Relaxed structures: P21/m MoTe2(001) on P-6m2 WN(0001)

6 cells of MoTe2(001) on 19 of WN(0001), with [130] along [7-810]; the film is strained by +2.4% and −2.1% in the plane and −0.2% along its normal. The learned potential PET-MAD placed the film on the substrate, for up to three pairs of terminations. DFT then relaxed up to 6 Å on each side of the interface, with the rest of the substrate held and the rest of the film rigid, and the same atoms of each slab alone.

The interface (24 Mo, 76 N, 48 Te and 76 W atoms), relaxed in r2SCAN+rVV10:
224
Lattice="-1.4224 -12.3187 0 9.9571 -7.3912 0 0 0 38.4" pbc="T T F"
N 8.541 -18.063 7.624
N 4.274 -15.599 7.624
N 7.119 -15.599 7.624
N 0.006 -13.135 7.624
N 2.851 -13.135 7.624
N 5.696 -13.135 7.624
N 8.541 -13.135 7.624
N 1.429 -10.671 7.624
N 4.274 -10.671 7.624
N 7.119 -10.671 7.624
N 0.006 -8.208 7.624
N 2.851 -8.208 7.624
N 5.696 -8.208 7.624
N 8.541 -8.208 7.624
N 1.429 -5.744 7.624
N 4.274 -5.744 7.624
N 7.119 -5.744 7.624
N 0.006 -3.28 7.624
N 2.851 -3.28 7.624
W 7.118 -17.242 8.753
W 2.85 -14.778 8.753
W 5.695 -14.778 8.753
W 8.54 -14.778 8.753
W -1.417 -12.315 8.753
W 1.428 -12.315 8.753
W 4.273 -12.315 8.753
W 7.118 -12.315 8.753
W 0.005 -9.851 8.753
W 2.85 -9.851 8.753
W 5.695 -9.851 8.753
W 8.54 -9.851 8.753
W 1.428 -7.387 8.753
W 4.273 -7.387 8.753
W 7.118 -7.387 8.753
W 0.005 -4.923 8.753
W 2.85 -4.923 8.753
W 5.695 -4.923 8.753
W 1.428 -2.46 8.753
N 8.537 -18.065 10.291
N 4.27 -15.601 10.291
N 7.115 -15.601 10.291
N 0.002 -13.138 10.291
N 2.847 -13.138 10.291
N 5.692 -13.138 10.291
N 8.537 -13.138 10.291
N 1.425 -10.674 10.291
N 4.27 -10.674 10.291
N 7.115 -10.674 10.291
N 0.002 -8.21 10.291
N 2.847 -8.21 10.291
N 5.692 -8.21 10.291
N 8.537 -8.21 10.291
N 1.425 -5.746 10.291
N 4.27 -5.746 10.291
N 7.115 -5.746 10.291
N 0.002 -3.283 10.291
N 2.847 -3.283 10.291
W 7.113 -17.244 11.661
W 2.846 -14.78 11.661
W 5.691 -14.78 11.661
W 8.536 -14.78 11.661
W -1.421 -12.316 11.661
W 1.424 -12.316 11.661
W 4.269 -12.316 11.661
W 7.113 -12.316 11.661
W 0.001 -9.853 11.661
W 2.846 -9.853 11.661
W 5.691 -9.853 11.661
W 8.536 -9.853 11.661
W 1.424 -7.389 11.661
W 4.269 -7.389 11.661
W 7.113 -7.389 11.661
W 0.001 -4.925 11.661
W 2.846 -4.925 11.661
W 5.691 -4.925 11.661
W 1.424 -2.462 11.661
N 8.526 -18.067 13.096
N 4.27 -15.611 13.103
N 7.105 -15.609 13.103
N 5.69 -13.15 13.098
N -0.011 -13.141 13.101
N 2.838 -13.145 13.09
N 8.531 -13.144 13.102
N 1.41 -10.674 13.093
N 4.262 -10.674 13.092
N 7.109 -10.678 13.095
N -0.007 -8.215 13.099
N 2.842 -8.21 13.096
N 5.693 -8.207 13.085
N 8.532 -8.209 13.099
N 1.417 -5.745 13.095
N 4.268 -5.745 13.108
N 7.112 -5.747 13.099
N -0.005 -3.285 13.099
N 2.841 -3.29 13.094
W 2.867 -14.797 14.529
W 8.536 -14.804 14.543
W 1.414 -12.321 14.523
W 4.284 -12.347 14.517
W 7.107 -12.335 14.535
W 2.821 -9.852 14.519
W 5.702 -9.843 14.521
W 8.526 -9.832 14.53
W 1.408 -7.402 14.524
W 4.269 -7.376 14.532
W -0.007 -4.931 14.53
W 2.854 -4.934 14.53
W 1.425 -2.464 14.524
W 7.113 -17.247 14.556
W 5.695 -14.793 14.576
W -0.027 -9.86 14.562
W 7.12 -7.378 14.552
W 9.934 -7.376 14.564
W 5.697 -4.92 14.569
N 2.852 -13.145 15.909
N 1.384 -10.694 15.943
N 4.258 -10.694 15.872
N 7.111 -10.68 15.918
N 2.838 -8.202 15.918
N 5.666 -8.188 15.932
N 1.423 -5.778 15.917
N -0.043 -3.27 15.928
N 2.867 -3.286 15.918
N 8.533 -18.089 16.011
N 4.289 -15.604 16.015
N 7.109 -15.59 16.01
N 5.708 -13.154 15.973
N 8.514 -13.16 15.964
N -0.034 -13.132 15.967
N 0.004 -8.251 15.979
N 8.514 -8.21 15.993
N 4.285 -5.741 16.002
N 7.09 -5.746 16.008
W 4.271 -12.285 17.328
W 2.847 -9.894 17.301
W 5.652 -9.862 17.299
W 0.015 -4.952 17.312
W 1.376 -2.47 17.313
W 7.106 -17.239 17.434
W 8.583 -14.774 17.437
W 2.864 -14.736 17.376
W 1.414 -12.36 17.357
W 7.135 -12.278 17.413
W 8.476 -9.884 17.403
W 1.462 -7.45 17.402
W 4.22 -7.379 17.409
W 7.048 -7.399 17.436
W 2.86 -4.889 17.353
W 5.721 -14.7 17.521
W 0.044 -9.929 17.499
W 9.937 -7.46 17.503
W 5.652 -4.877 17.517
Te 4.202 -10.623 19.574
Te 1.393 -4.067 19.589
Te 2.219 -13.608 19.805
Te 7.744 -11.047 19.936
Te 2.758 -7.366 19.895
Te 7.067 -17.198 20.022
Te -0.744 -7.065 20.033
Te 6.562 -7.762 20.051
Te 5.692 -14.023 20.336
Te 0.514 -10.181 20.315
Te -0.039 -0.625 20.315
Te 5.025 -4.59 20.357
Mo 3.813 -12.329 21.635
Mo 5.717 -9.767 21.62
Mo 2.87 -9.727 21.73
Mo 0.995 -5.756 21.666
Mo 2.895 -3.188 21.704
Mo 0.171 -3.006 21.773
Mo 8.575 -16.276 21.915
Mo 0.834 -12.578 21.855
Mo 8.094 -6.58 21.927
Mo 7.838 -13.557 22.025
Mo 5.257 -6.728 22.05
Mo 5.75 -16.237 22.082
Te 3.693 -14.694 23.208
Te 8.036 -9.083 23.153
Te 1.003 -8.15 23.172
Te 5.942 -11.935 23.279
Te 3.148 -5.358 23.316
Te -1.052 -11.15 23.465
Te 2.393 -11.45 23.74
Te 4.429 -8.664 23.718
Te -0.473 -4.831 23.704
Te 1.636 -2.03 23.774
Te 7.302 -15.186 24.055
Te 6.645 -5.702 24.059
Te 4.59 -13.127 26.842
Te 6.724 -10.252 26.842
Te -0.388 -9.431 26.842
Te 8.857 -7.378 26.842
Te 1.745 -6.557 26.842
Te 3.879 -3.682 26.842
Te 6.035 -16.437 27.442
Te 8.169 -13.563 27.442
Te 1.057 -12.742 27.442
Te 3.19 -9.867 27.442
Te 5.324 -6.993 27.442
Te 0.346 -3.297 27.442
Mo 8.007 -17.897 28.786
Mo 3.028 -14.202 28.786
Mo 5.162 -11.327 28.786
Mo 7.295 -8.453 28.786
Mo 0.183 -7.632 28.786
Mo 2.317 -4.758 28.786
Mo 5.881 -14.104 28.996
Mo 8.015 -11.23 28.996
Mo 0.903 -10.408 28.996
Mo 3.036 -7.534 28.996
Mo 5.17 -4.66 28.996
Mo 0.191 -0.964 28.996
Te 7.851 -15.563 30.369
Te 2.873 -11.868 30.369
Te 5.007 -8.993 30.369
Te 7.14 -6.119 30.369
Te 0.028 -5.298 30.369
Te 2.162 -2.423 30.369
Te 4.319 -15.17 30.945
Te 6.452 -12.296 30.945
Te -0.66 -11.475 30.945
Te 8.586 -9.421 30.945
Te 1.474 -8.6 30.945
Te 3.608 -5.726 30.945

The strained slab of P21/m MoTe2(001) alone (24 Mo and 48 Te atoms), relaxed in r2SCAN+rVV10:
72
Lattice="-1.4224 -12.3187 0 9.9571 -7.3912 0 0 0 25.6" pbc="T T F"
Te 7.361 -17.367 7.148
Te 4.515 -10.797 7.147
Te 1.67 -4.228 7.147
Te 2.385 -13.675 7.153
Te 6.652 -7.927 7.153
Te -0.46 -7.106 7.153
Te 5.911 -14.059 7.733
Te 8.045 -11.189 7.737
Te 0.932 -10.368 7.738
Te 3.066 -7.489 7.733
Te 5.2 -4.62 7.737
Te 0.221 -0.918 7.733
Mo 8.912 -16.298 9.088
Mo 3.936 -12.594 9.086
Mo 6.067 -9.728 9.088
Mo 8.203 -6.846 9.086
Mo 1.09 -6.025 9.086
Mo 3.222 -3.159 9.088
Mo 6.063 -16.397 9.31
Mo 8.193 -13.533 9.312
Mo 1.081 -12.711 9.312
Mo 3.219 -9.826 9.31
Mo 5.348 -6.962 9.311
Mo 0.373 -3.258 9.309
Te 4.082 -14.934 10.644
Te 6.217 -12.065 10.65
Te 8.35 -9.186 10.644
Te 1.238 -8.364 10.644
Te 3.373 -5.494 10.65
Te -0.895 -11.243 10.65
Te 2.639 -11.635 11.248
Te 6.906 -5.886 11.248
Te -0.206 -5.065 11.248
Te 7.622 -15.334 11.254
Te 4.778 -8.764 11.254
Te 1.933 -2.195 11.254
Te 5.359 -13.647 14.208
Te 7.492 -10.773 14.208
Te 0.38 -9.952 14.208
Te 9.626 -7.899 14.208
Te 2.514 -7.077 14.208
Te 4.647 -4.203 14.208
Te 6.804 -16.958 14.808
Te 8.937 -14.084 14.808
Te 1.825 -13.262 14.808
Te 3.959 -10.388 14.808
Te 6.092 -7.514 14.808
Te 1.114 -3.818 14.808
Mo 3.796 -14.723 16.152
Mo 5.93 -11.848 16.152
Mo -1.182 -11.027 16.152
Mo 8.064 -8.974 16.152
Mo 0.951 -8.152 16.152
Mo 3.085 -5.278 16.152
Mo 6.649 -14.625 16.362
Mo 8.783 -11.75 16.362
Mo 1.671 -10.929 16.362
Mo 3.805 -8.055 16.362
Mo 5.938 -5.18 16.362
Mo 0.96 -1.485 16.362
Te 8.62 -16.084 17.735
Te 3.641 -12.388 17.735
Te 5.775 -9.514 17.735
Te 7.909 -6.64 17.735
Te 0.796 -5.819 17.735
Te 2.93 -2.944 17.735
Te 5.087 -15.691 18.31
Te 7.221 -12.816 18.31
Te 0.109 -11.995 18.31
Te 9.354 -9.942 18.31
Te 2.242 -9.121 18.31
Te 4.376 -6.247 18.31

The interface (24 Mo, 76 N, 48 Te and 76 W atoms), relaxed in r2SCAN+rVV10:
224
Lattice="-1.4224 -12.3187 0 9.9571 -7.3912 0 0 0 38.4" pbc="T T F"
N 8.541 -18.063 7.632
N 4.274 -15.599 7.632
N 7.119 -15.599 7.632
N 0.006 -13.135 7.632
N 2.851 -13.135 7.632
N 5.696 -13.135 7.632
N 8.541 -13.135 7.632
N 1.429 -10.671 7.632
N 4.274 -10.671 7.632
N 7.119 -10.671 7.632
N 0.006 -8.208 7.632
N 2.851 -8.208 7.632
N 5.696 -8.208 7.632
N 8.541 -8.208 7.632
N 1.429 -5.744 7.632
N 4.274 -5.744 7.632
N 7.119 -5.744 7.632
N 0.006 -3.28 7.632
N 2.851 -3.28 7.632
W 7.118 -17.242 8.762
W 2.85 -14.778 8.762
W 5.695 -14.778 8.762
W 8.54 -14.778 8.762
W -1.417 -12.315 8.762
W 1.428 -12.315 8.762
W 4.273 -12.315 8.762
W 7.118 -12.315 8.762
W 0.005 -9.851 8.762
W 2.85 -9.851 8.762
W 5.695 -9.851 8.762
W 8.54 -9.851 8.762
W 1.428 -7.387 8.762
W 4.273 -7.387 8.762
W 7.118 -7.387 8.762
W 0.005 -4.923 8.762
W 2.85 -4.923 8.762
W 5.695 -4.923 8.762
W 1.428 -2.46 8.762
N 8.537 -18.065 10.299
N 4.27 -15.601 10.299
N 7.115 -15.601 10.299
N 0.002 -13.138 10.299
N 2.847 -13.138 10.299
N 5.692 -13.138 10.299
N 8.537 -13.138 10.299
N 1.425 -10.674 10.299
N 4.27 -10.674 10.299
N 7.115 -10.674 10.299
N 0.002 -8.21 10.299
N 2.847 -8.21 10.299
N 5.692 -8.21 10.299
N 8.537 -8.21 10.299
N 1.425 -5.746 10.299
N 4.27 -5.746 10.299
N 7.115 -5.746 10.299
N 0.002 -3.283 10.299
N 2.847 -3.283 10.299
W 7.113 -17.244 11.67
W 2.846 -14.78 11.67
W 5.691 -14.78 11.67
W 8.536 -14.78 11.67
W -1.421 -12.316 11.67
W 1.424 -12.316 11.67
W 4.269 -12.316 11.67
W 7.113 -12.316 11.67
W 0.001 -9.853 11.67
W 2.846 -9.853 11.67
W 5.691 -9.853 11.67
W 8.536 -9.853 11.67
W 1.424 -7.389 11.67
W 4.269 -7.389 11.67
W 7.113 -7.389 11.67
W 0.001 -4.925 11.67
W 2.846 -4.925 11.67
W 5.691 -4.925 11.67
W 1.424 -2.462 11.67
N 8.533 -18.067 13.101
N 4.267 -15.598 13.102
N 7.107 -15.602 13.108
N -0.004 -13.138 13.1
N 2.844 -13.138 13.111
N 5.694 -13.137 13.109
N 8.529 -13.137 13.11
N 1.418 -10.681 13.109
N 4.268 -10.683 13.114
N 7.109 -10.681 13.107
N -0.011 -8.215 13.108
N 2.837 -8.216 13.102
N 5.687 -8.222 13.101
N 8.533 -8.218 13.119
N 7.11 -5.751 13.106
N 1.407 -5.746 13.101
N 4.264 -5.749 13.099
N -0.013 -3.288 13.107
N 2.841 -3.281 13.099
W 7.108 -17.233 14.539
W 2.844 -14.777 14.536
W 1.425 -12.324 14.537
W 0.003 -9.85 14.539
W 2.863 -9.86 14.54
W 1.412 -7.384 14.543
W 4.272 -7.411 14.527
W 7.124 -7.408 14.541
W 9.946 -7.393 14.534
W 2.811 -4.931 14.529
W 5.703 -4.915 14.527
W 1.391 -2.48 14.536
W 5.695 -14.762 14.57
W 8.515 -14.776 14.554
W 4.288 -12.312 14.569
W 7.111 -12.319 14.567
W 5.696 -9.871 14.561
W 8.536 -9.872 14.579
W -0.013 -4.931 14.582
N 8.504 -18.065 15.928
N -0.023 -13.169 15.922
N 1.451 -10.657 15.941
N 2.839 -8.221 15.931
N 5.714 -8.22 15.944
N 4.251 -5.752 15.879
N 7.116 -5.767 15.93
N 2.828 -3.298 15.916
N 4.261 -15.579 15.95
N 7.072 -15.606 15.986
N 8.541 -13.159 16.018
N 2.867 -13.131 15.976
N 5.668 -13.147 16.017
N 4.276 -10.676 16.001
N 7.122 -10.673 16.017
N -0.01 -8.203 15.97
N 8.527 -8.243 16.013
N 1.394 -5.772 15.979
N -0.016 -3.318 16.024
W 1.432 -12.287 17.318
W -0.033 -9.869 17.325
W 4.273 -7.366 17.311
W 2.861 -4.96 17.332
W 5.649 -4.926 17.312
W 7.038 -17.269 17.409
W 2.807 -14.766 17.366
W 8.508 -14.839 17.445
W 7.109 -12.33 17.444
W 2.848 -9.803 17.415
W 5.708 -9.804 17.447
W 1.439 -7.444 17.424
W 7.139 -7.369 17.421
W 1.448 -2.515 17.384
W 0.019 -0.043 17.36
W 5.596 -14.797 17.506
W 4.212 -12.277 17.511
W 8.589 -9.857 17.527
W 0.048 -5.005 17.527
Te 0.032 -11.5 19.601
Te 4.336 -5.72 19.583
Te 2.742 -2.523 19.814
Te 2.193 -8.583 19.945
Te 7.876 -6.112 19.909
Te 8.466 -15.542 20.037
Te 7.165 -12.322 20.033
Te 5.628 -9.212 20.064
Te 5.136 -15.078 20.326
Te 3.732 -11.985 20.323
Te 0.644 -5.322 20.343
Te 9.149 -9.464 20.362
Mo 4.313 -7.463 21.623
Mo 3.049 -4.54 21.645
Mo 8.724 -17.693 21.676
Mo 0.046 -13.249 21.712
Mo 5.778 -5.028 21.74
Mo 1.57 -10.972 21.781
Mo 2.896 -14.142 21.864
Mo 7.211 -14.093 21.926
Mo 5.892 -11.129 21.937
Mo -0.024 -7.415 22.03
Mo 8.656 -11.653 22.09
Mo 7.181 -8.582 22.051
Te 6.647 -16.516 23.19
Te 3.756 -9.815 23.155
Te 1.061 -3.254 23.218
Te 9.423 -7.448 23.323
Te 2.327 -6.581 23.288
Te 5.082 -13.233 23.475
Te 0.311 -9.501 23.711
Te 5.913 -6.908 23.726
Te 4.521 -3.744 23.745
Te 1.673 -12.726 23.783
Te 8.794 -13.521 24.059
Te 7.377 -10.298 24.062
Te 7.69 -17.937 26.852
Te 6.267 -14.652 26.852
Te 4.845 -11.367 26.852
Te 3.422 -8.082 26.852
Te 2 -4.797 26.852
Te 0.577 -1.512 26.852
Te 2.684 -14.25 27.453
Te 8.374 -11.786 27.453
Te 1.262 -10.965 27.453
Te 6.952 -8.501 27.453
Te -0.16 -7.68 27.453
Te 5.529 -5.216 27.453
Mo 7.549 -16.051 28.794
Mo 6.126 -12.766 28.794
Mo -0.986 -11.945 28.794
Mo 4.704 -9.481 28.794
Mo 3.281 -6.196 28.794
Mo 1.859 -2.911 28.794
Mo 4.783 -15.289 29.004
Mo 3.361 -12.004 29.004
Mo 9.051 -9.54 29.004
Mo 1.938 -8.719 29.004
Mo 7.628 -6.255 29.004
Mo 0.516 -5.434 29.004
Te 8.218 -13.806 30.384
Te 1.106 -12.985 30.384
Te 6.795 -10.521 30.384
Te -0.317 -9.7 30.384
Te 5.373 -7.236 30.384
Te 3.951 -3.951 30.384
Te 6.06 -16.684 30.95
Te 4.637 -13.399 30.95
Te 3.215 -10.114 30.95
Te 8.904 -7.65 30.95
Te 1.792 -6.829 30.95
Te 0.37 -3.544 30.95

The strained slab of P21/m MoTe2(001) alone (24 Mo and 48 Te atoms), relaxed in r2SCAN+rVV10:
72
Lattice="-1.4224 -12.3187 0 9.9571 -7.3912 0 0 0 25.6" pbc="T T F"
Te 8.757 -15.597 7.123
Te 7.334 -12.312 7.122
Te 0.225 -11.49 7.123
Te 5.913 -9.028 7.124
Te 4.49 -5.743 7.123
Te 3.07 -2.458 7.122
Te 5.238 -15.169 7.706
Te 3.816 -11.886 7.709
Te 9.505 -9.422 7.705
Te 2.394 -8.601 7.708
Te 8.083 -6.136 7.706
Te 0.971 -5.316 7.705
Mo 7.489 -14.192 9.058
Mo 0.379 -13.375 9.058
Mo 6.07 -10.912 9.059
Mo -1.044 -10.088 9.058
Mo 4.646 -7.625 9.059
Mo 3.223 -4.341 9.057
Mo 3.132 -14.134 9.283
Mo 8.821 -11.668 9.281
Mo 1.711 -10.85 9.283
Mo 7.401 -8.388 9.283
Mo 0.286 -7.562 9.282
Mo 5.978 -5.101 9.282
Te 6.809 -16.443 10.619
Te 5.387 -13.158 10.622
Te 3.965 -9.872 10.621
Te 9.655 -7.41 10.619
Te 2.541 -6.587 10.62
Te 1.119 -3.302 10.619
Te 8.979 -13.551 11.222
Te 1.867 -12.731 11.223
Te 7.559 -10.267 11.223
Te 0.444 -9.446 11.221
Te 6.136 -6.982 11.222
Te 4.711 -3.698 11.222
Te 7.801 -17.965 14.212
Te 6.379 -14.68 14.212
Te 4.956 -11.395 14.212
Te 3.534 -8.11 14.212
Te 2.111 -4.825 14.212
Te 0.689 -1.54 14.212
Te 2.796 -14.278 14.813
Te 8.486 -11.815 14.813
Te 1.374 -10.993 14.813
Te 7.064 -8.53 14.813
Te -0.049 -7.708 14.813
Te 5.641 -5.245 14.813
Mo 7.66 -16.079 16.154
Mo 6.238 -12.794 16.154
Mo -0.875 -11.973 16.154
Mo 4.815 -9.509 16.154
Mo 3.393 -6.224 16.154
Mo 1.97 -2.939 16.154
Mo 4.895 -15.317 16.363
Mo 3.472 -12.032 16.363
Mo 9.162 -9.568 16.363
Mo 2.05 -8.747 16.363
Mo 7.74 -6.283 16.363
Mo 0.628 -5.462 16.363
Te 8.329 -13.834 17.744
Te 1.217 -13.013 17.744
Te 6.907 -10.549 17.744
Te -0.205 -9.728 17.744
Te 5.485 -7.264 17.744
Te 4.062 -3.979 17.744
Te 6.171 -16.712 18.31
Te 4.749 -13.427 18.31
Te 3.326 -10.142 18.31
Te 9.016 -7.678 18.31
Te 1.904 -6.857 18.31
Te 0.481 -3.572 18.31

The interface (24 Mo, 76 N, 48 Te and 76 W atoms), relaxed in r2SCAN+rVV10:
224
Lattice="-1.4224 -12.3187 0 9.9571 -7.3912 0 0 0 38.4" pbc="T T F"
W 7.119 -17.24 7.578
W 2.851 -14.776 7.578
W 5.696 -14.776 7.578
W 8.541 -14.776 7.578
W -1.416 -12.312 7.578
W 1.429 -12.312 7.578
W 4.274 -12.312 7.578
W 7.119 -12.312 7.578
W 0.006 -9.849 7.578
W 2.851 -9.849 7.578
W 5.696 -9.849 7.578
W 8.541 -9.849 7.578
W 1.429 -7.385 7.578
W 4.274 -7.385 7.578
W 7.119 -7.385 7.578
W 0.006 -4.921 7.578
W 2.851 -4.921 7.578
W 5.696 -4.921 7.578
W 1.429 -2.457 7.578
N 8.543 -18.063 9.005
N 4.275 -15.599 9.005
N 7.12 -15.599 9.005
N 0.008 -13.135 9.005
N 2.853 -13.135 9.005
N 5.698 -13.135 9.005
N 8.543 -13.135 9.005
N 1.43 -10.672 9.005
N 4.275 -10.672 9.005
N 7.12 -10.672 9.005
N 0.008 -8.208 9.005
N 2.853 -8.208 9.005
N 5.698 -8.208 9.005
N 8.543 -8.208 9.005
N 1.43 -5.744 9.005
N 4.275 -5.744 9.005
N 7.12 -5.744 9.005
N 0.008 -3.28 9.005
N 2.853 -3.28 9.005
W 7.121 -17.241 10.381
W 2.854 -14.778 10.381
W 5.699 -14.778 10.381
W 8.543 -14.778 10.381
W -1.414 -12.314 10.381
W 1.431 -12.314 10.381
W 4.276 -12.314 10.381
W 7.121 -12.314 10.381
W 0.009 -9.85 10.381
W 2.854 -9.85 10.381
W 5.699 -9.85 10.381
W 8.543 -9.85 10.381
W 1.431 -7.386 10.381
W 4.276 -7.386 10.381
W 7.121 -7.386 10.381
W 0.009 -4.923 10.381
W 2.854 -4.923 10.381
W 5.699 -4.923 10.381
W 1.431 -2.459 10.381
N 8.538 -18.066 11.829
N 4.271 -15.602 11.829
N 7.116 -15.602 11.829
N 0.003 -13.138 11.829
N 2.848 -13.138 11.829
N 5.693 -13.138 11.829
N 8.538 -13.138 11.829
N 1.426 -10.675 11.829
N 4.271 -10.675 11.829
N 7.116 -10.675 11.829
N 0.003 -8.211 11.829
N 2.848 -8.211 11.829
N 5.693 -8.211 11.829
N 8.538 -8.211 11.829
N 1.426 -5.747 11.829
N 4.271 -5.747 11.829
N 7.116 -5.747 11.829
N 0.003 -3.283 11.829
N 2.848 -3.283 11.829
W 7.123 -17.25 13.253
W 2.854 -14.784 13.264
W 5.697 -14.781 13.261
W 8.544 -14.786 13.256
W -1.413 -12.319 13.26
W 1.433 -12.32 13.262
W 4.277 -12.322 13.265
W 7.118 -12.319 13.262
W 0.01 -9.856 13.262
W 2.854 -9.858 13.263
W 5.699 -9.86 13.26
W 8.542 -9.856 13.26
W 1.432 -7.394 13.263
W 4.275 -7.394 13.259
W 7.123 -7.395 13.253
W 0.01 -4.931 13.257
W 2.855 -4.93 13.262
W 5.697 -4.928 13.258
W 1.434 -2.465 13.258
N 7.116 -15.606 14.643
N 8.537 -13.141 14.648
N 5.697 -8.22 14.647
N 7.119 -5.754 14.639
N 0.006 -3.286 14.646
N 8.546 -18.071 14.652
N 4.275 -15.604 14.657
N 0.009 -13.142 14.65
N 2.854 -13.145 14.662
N 5.697 -13.14 14.66
N 1.428 -10.679 14.656
N 4.273 -10.682 14.659
N 7.121 -10.679 14.657
N 0.009 -8.217 14.655
N 2.848 -8.216 14.657
N 8.546 -8.217 14.651
N 1.433 -5.756 14.653
N 4.273 -5.751 14.653
N 2.857 -3.291 14.656
W 7.125 -17.25 16.134
W 8.543 -14.784 16.132
W 5.7 -9.862 16.148
W 4.273 -7.395 16.145
W 7.126 -7.399 16.137
W 0.008 -4.931 16.128
W 5.694 -4.928 16.148
W 1.433 -2.467 16.137
W 2.854 -14.785 16.162
W 5.696 -14.782 16.157
W -1.41 -12.322 16.16
W 1.433 -12.321 16.15
W 4.277 -12.321 16.16
W 7.121 -12.321 16.162
W 0.01 -9.857 16.163
W 2.853 -9.857 16.152
W 8.547 -9.86 16.16
W 1.431 -7.396 16.165
W 2.853 -4.933 16.162
N 8.536 -18.073 17.307
N 4.284 -15.62 17.314
N 7.123 -15.619 17.288
N 0.008 -13.151 17.303
N 5.707 -13.152 17.319
N 8.552 -13.152 17.302
N 2.851 -13.146 17.322
N 1.433 -10.682 17.314
N 4.282 -10.676 17.318
N 7.129 -10.68 17.314
N 0.001 -8.214 17.31
N 2.864 -8.215 17.315
N 5.71 -8.213 17.291
N 8.544 -8.217 17.305
N 1.427 -5.75 17.308
N 4.287 -5.758 17.309
N 7.126 -5.76 17.274
N 0.015 -3.296 17.299
N 2.848 -3.292 17.31
Te 7.897 -15.086 19.914
Te 2.886 -11.42 19.894
Te 4.972 -8.558 19.902
Te 7.15 -5.651 19.925
Te 0.051 -4.847 19.9
Te 2.2 -1.975 19.902
Te 4.358 -14.713 20.473
Te 6.482 -11.851 20.466
Te -0.624 -11.03 20.485
Te 8.613 -8.985 20.48
Te 1.494 -8.167 20.482
Te 3.627 -5.288 20.482
Mo 6.353 -16.171 21.841
Mo 1.363 -12.494 21.841
Mo 5.602 -6.779 21.829
Mo 0.649 -3.062 21.834
Mo 8.482 -13.302 21.857
Mo 3.465 -9.646 21.855
Mo 4.201 -12.386 22.047
Mo 6.314 -9.528 22.038
Mo 8.466 -6.637 22.047
Mo 3.494 -2.947 22.049
Mo -0.779 -8.693 22.063
Mo 1.344 -5.835 22.055
Te 8.312 -10.972 23.349
Te 5.473 -4.421 23.329
Te 0.489 -0.72 23.341
Te 6.184 -13.85 23.352
Te 1.194 -10.17 23.369
Te 3.327 -7.295 23.357
Te 7.631 -17.172 23.998
Te 2.666 -13.477 23.994
Te 4.797 -10.606 24
Te 6.919 -7.73 23.98
Te -0.184 -6.906 24.01
Te 1.951 -4.032 23.991
Te 5.335 -15.465 26.827
Te 7.469 -12.591 26.827
Te 0.357 -11.77 26.827
Te 9.603 -9.717 26.827
Te 2.491 -8.895 26.827
Te 4.624 -6.021 26.827
Te 8.871 -15.857 27.428
Te 3.892 -12.162 27.428
Te 6.026 -9.287 27.428
Te 8.159 -6.413 27.428
Te 1.047 -5.592 27.428
Te 3.181 -2.717 27.428
Mo 6.898 -14.4 28.77
Mo 9.032 -11.526 28.77
Mo 1.92 -10.705 28.77
Mo 4.053 -7.83 28.77
Mo 6.187 -4.956 28.77
Mo 1.208 -1.26 28.77
Mo 4.042 -14.498 28.979
Mo 6.176 -11.624 28.979
Mo -0.936 -10.803 28.979
Mo 8.309 -8.75 28.979
Mo 1.197 -7.928 28.979
Mo 3.331 -5.054 28.979
Te 7.043 -16.732 30.36
Te 9.177 -13.857 30.36
Te 2.065 -13.036 30.36
Te 4.199 -10.162 30.36
Te 6.332 -7.287 30.36
Te 1.354 -3.592 30.36
Te 5.606 -13.427 30.925
Te 7.739 -10.553 30.925
Te 0.627 -9.732 30.925
Te 9.873 -7.678 30.925
Te 2.761 -6.857 30.925
Te 4.894 -3.983 30.925
